Relaxed structures from a DFT study of the aqueous cleavage of the B-O bond of B(OH)2-OSi(OH)3 (a cluster model of borosilicate glass) by HF; 3 further explicit waters

They can include metastable forms and fragments. Learned potentials proposed many of the starting structures.

The reactants' complex (1 B, 1 F, 12 H, 9 O and 1 Si atoms, singlet), relaxed in B3LYP-D4 in a continuum of water:
24
pbc="F F F"
O 0.584 -1.46 -1.31
Si 1.338 -0.296 -0.443
O 1.861 0.957 -1.339
O 2.67 -0.944 0.231
O 0.293 0.281 0.676
B -0.692 -0.077 1.556
O -1.826 0.712 1.536
O -0.611 -1.122 2.423
F -1.914 -0.836 -2.122
O -2.298 1.303 -1.136
O -0.116 2.738 -1.987
O 1.754 -2.533 2.267
H -0.322 -1.277 -1.646
H 1.191 1.626 -1.618
H 2.496 -1.589 0.956
H -2.513 0.435 2.161
H 0.232 -1.633 2.384
H -2.096 0.106 -1.693
H -1.542 1.878 -1.414
H -2.202 1.185 -0.162
H -0.177 2.949 -2.933
H 0.005 3.595 -1.546
H 2.258 -2.523 3.097
H 1.626 -3.474 2.06

The products' complex (1 B, 1 F, 12 H, 9 O and 1 Si atoms, singlet), relaxed in B3LYP-D4 in a continuum of water:
24
pbc="F F F"
O -0.026 2.275 2.417
Si 0.519 1.471 1.094
O 2.092 1.813 0.885
O 0.368 -0.159 1.286
O -0.346 2.005 -0.179
B 0.813 -2.412 -1.363
O 1.613 -1.721 -0.512
O -0.531 -2.528 -1.342
F 1.455 -3.075 -2.362
O 3.406 0.382 -0.987
O -1.961 -1.23 0.566
O -2.923 1.102 -0.486
H 0.331 2.033 3.285
H 2.597 1.324 0.18
H -0.537 -0.558 1.174
H 1.149 -1.193 0.188
H -1.019 -2.055 -0.622
H 2.861 -0.435 -0.984
H 3.303 0.749 -1.879
H -1.284 1.719 -0.291
H -2.458 -0.46 0.197
H -2.58 -1.721 1.129
H -3.596 1.596 0.009
H -3.246 1.08 -1.402

An intermediate (1 B, 1 F, 12 H, 9 O and 1 Si atoms, singlet), relaxed in B3LYP-D4 in a continuum of water:
24
pbc="F F F"
O -1.553 2.434 1.836
Si -0.625 1.198 1.28
O -0.334 0.201 2.541
O 0.782 1.873 0.783
O -1.376 0.451 0.062
B -1.221 -0.521 -0.971
O -1.353 -1.864 -0.471
O 0.186 -0.396 -1.641
F -2.118 -0.251 -2.037
O 2.112 -1.296 -0.177
O 0.835 2.164 -1.988
O 0.305 -2.275 1.607
H -2.4 2.218 2.253
H -0.073 -0.728 2.326
H 0.862 2.091 -0.172
H -1.319 -2.525 -1.178
H 0.419 0.544 -1.892
H -0.368 -2.299 0.877
H 0.96 -0.751 -1.07
H 2.587 -0.547 0.216
H 0.165 2.748 -2.379
H 1.661 2.363 -2.458
H 1.622 -1.715 0.572
H 0.244 -3.118 2.081

An intermediate (1 B, 1 F, 12 H, 9 O and 1 Si atoms, singlet), relaxed in B3LYP-D4 in a continuum of water:
24
pbc="F F F"
O -1.835 2.508 1.643
Si -0.878 1.375 0.94
O -0.394 0.31 2.076
O 0.486 2.194 0.485
O -1.643 0.698 -0.296
B -1.458 -0.261 -1.372
O -1.712 -1.611 -0.877
O -0.092 -0.214 -1.96
F -2.391 0.068 -2.418
O 1.766 -1.2 -0.61
O 2.844 0.814 0.565
O 0.02 -2.183 1.048
H -2.726 2.247 1.918
H -0.224 -0.626 1.81
H 0.416 2.859 -0.217
H -1.673 -2.26 -1.594
H 0.125 0.663 -2.31
H -0.708 -2.129 0.363
H 1.011 -0.764 -1.213
H 2.255 -0.424 -0.149
H 3.535 1.248 0.04
H 2.068 1.426 0.545
H 1.245 -1.687 0.104
H -0.037 -3.051 1.477

An intermediate (1 B, 1 F, 12 H, 9 O and 1 Si atoms, singlet), relaxed in B3LYP-D4 in a continuum of water:
24
pbc="F F F"
O -0.744 0.423 2.049
Si -0.007 1.507 1.102
O 1.497 1.912 1.565
O -1.027 2.775 1.08
O 0.169 0.874 -0.45
B 1.479 0.297 -1.1
O 2.6 1.128 -0.754
O 1.612 -1.038 -0.582
F 1.206 0.329 -2.49
O -0.069 -2.048 1.253
O -1.861 0.036 -1.54
O -2.402 -2.164 -0.17
H -0.51 -0.532 1.902
H 2.173 1.735 0.864
H -0.722 3.617 0.71
H 2.657 1.911 -1.323
H 2.495 -1.402 -0.732
H 0.628 -1.791 0.592
H 0.323 -2.723 1.827
H -2.6 0.658 -1.442
H -2.129 -0.802 -1.052
H -0.745 0.519 -0.948
H -1.574 -2.26 0.362
H -2.448 -2.96 -0.722
